Relaxed structures: Al0.8125Ga0.1875As0.25Sb0.75/In0.0625Al0.75Ga0.1875Sb on GaSb(001)

Each layer is strained to the substrate's lattice, and an alloy is one quasirandom cell.

Bulk Al0.8125Ga0.1875As0.25Sb0.75, strained in its (001) plane (13 Al, 4 As, 3 Ga and 12 Sb atoms), relaxed in r2SCAN+rVV10:
32
Lattice="8.6394 0 0 0 8.6394 0 0 0 11.9066" pbc="T T T"
Al 4.208 0.105 0.737
Al 4.196 4.206 0.715
Al 0.117 0.007 0.831
Al 0.129 4.309 0.805
As 2.185 0.017 2.208
Sb 6.461 0.023 2.191
As 2.185 4.299 2.203
Sb 6.463 4.287 2.198
Al 2.162 2.159 3.545
Al 2.18 6.478 3.531
Ga 6.482 2.137 3.741
Al 6.467 6.493 3.715
Sb 0.052 2.139 5.171
Sb 4.272 2.139 5.169
Sb 0.056 6.502 5.183
Sb 4.267 6.504 5.184
Al 0.014 4.299 6.695
Al 4.304 4.313 6.669
Al 0.122 0.024 6.785
Al 4.2 0.01 6.763
As 2.178 0.033 8.216
Sb 6.463 0.022 8.214
Sb 2.176 4.302 8.218
Sb 6.46 4.294 8.226
Al 2.169 6.593 9.593
Ga 2.24 2.079 9.684
Al 6.473 6.484 9.737
Ga 6.376 2.148 9.805
Sb 0.039 2.142 11.184
As 4.255 2.139 11.188
Sb 0.056 6.495 11.195
Sb 4.266 6.492 11.206

A superlattice of the two layers (38 Al, 6 As, 9 Ga, 1 In and 42 Sb atoms), relaxed in r2SCAN:
96
Lattice="8.6394 0 0 0 8.6394 0 0 0 36.5886" pbc="T T T"
Al 0.117 0.001 0.731
Al 4.203 -0.001 0.735
Al 0.104 4.316 0.744
Al 4.217 4.317 0.755
Sb 6.484 8.637 2.15
As 2.155 4.322 2.17
Sb 6.485 4.314 2.207
As 2.156 8.635 2.167
Al 2.159 2.158 3.497
Al 2.148 6.479 3.523
Ga 6.485 2.125 3.698
Al 6.493 6.506 3.723
Sb 0.054 2.134 5.139
Sb 4.27 2.135 5.127
Sb 0.059 6.504 5.205
Sb 4.263 6.508 5.15
Al 4.305 4.311 6.635
Al 4.199 0.012 6.735
Al 0.015 4.285 6.684
Al 0.127 0.035 6.777
As 2.185 0.034 8.198
Sb 6.461 0.023 8.195
Sb 2.183 4.298 8.198
Sb 6.456 4.29 8.207
Al 2.173 6.594 9.574
Ga 2.245 2.075 9.67
Al 6.474 6.484 9.72
Ga 6.374 2.146 9.791
Sb 0.043 2.14 11.17
As 4.255 2.136 11.177
Sb 0.06 6.498 11.181
Sb 4.266 6.496 11.192
Al 4.212 0.108 12.64
Al 4.189 4.205 12.602
Al 0.119 0.009 12.732
Al 0.142 4.309 12.696
As 2.188 0.022 14.113
Sb 6.464 0.033 14.102
As 2.193 4.295 14.11
Sb 6.46 4.286 14.061
Al 2.192 6.483 15.436
Al 2.165 2.156 15.468
Ga 6.484 2.167 15.638
Al 6.457 6.473 15.586
Sb 0.042 6.475 17.043
Sb 0.042 2.166 17.09
Sb 4.288 2.15 17.088
Sb 4.284 6.492 17.09
Ga 4.304 0.005 18.64
Al 0.025 4.331 18.632
Al 4.297 4.319 18.614
Al 0.022 8.631 18.62
Sb 6.463 4.323 20.148
Sb 6.478 0.005 20.166
Sb 2.178 4.323 20.193
Sb 2.164 8.636 20.202
Al 2.177 2.166 21.738
Ga 6.456 2.174 21.707
Al 2.183 6.473 21.749
Al 6.455 6.474 21.721
Sb 8.623 2.24 23.225
Sb 8.632 6.397 23.235
Sb 4.331 2.154 23.309
Sb 4.326 6.487 23.326
Ga 4.323 0.005 24.871
In 8.633 0.003 24.872
Al 4.323 4.317 24.873
Al 8.633 4.317 24.87
Sb 2.161 4.316 26.433
Sb 6.476 4.318 26.435
Sb 2.249 0.001 26.503
Sb 6.387 0 26.504
Al 2.179 2.174 28.024
Al 6.458 2.174 28.014
Al 2.179 6.463 28.024
Al 6.457 6.464 28.013
Sb 4.326 2.173 29.597
Sb 8.631 2.158 29.55
Sb 4.328 6.464 29.6
Sb 8.628 6.48 29.551
Ga 4.331 0.001 31.121
Al 8.623 0.001 31.11
Al 8.621 4.317 31.111
Al 4.335 4.316 31.163
Sb 2.145 4.32 32.65
Sb 2.162 8.637 32.637
Sb 6.473 0.004 32.698
Sb 6.49 4.313 32.721
Al 2.159 2.158 34.181
Al 2.159 6.479 34.188
Ga 6.48 2.153 34.267
Al 6.477 6.483 34.271
Sb 0.035 2.158 35.771
Sb 4.284 2.163 35.774
Sb 0.037 6.479 35.78
Sb 4.28 6.473 35.782
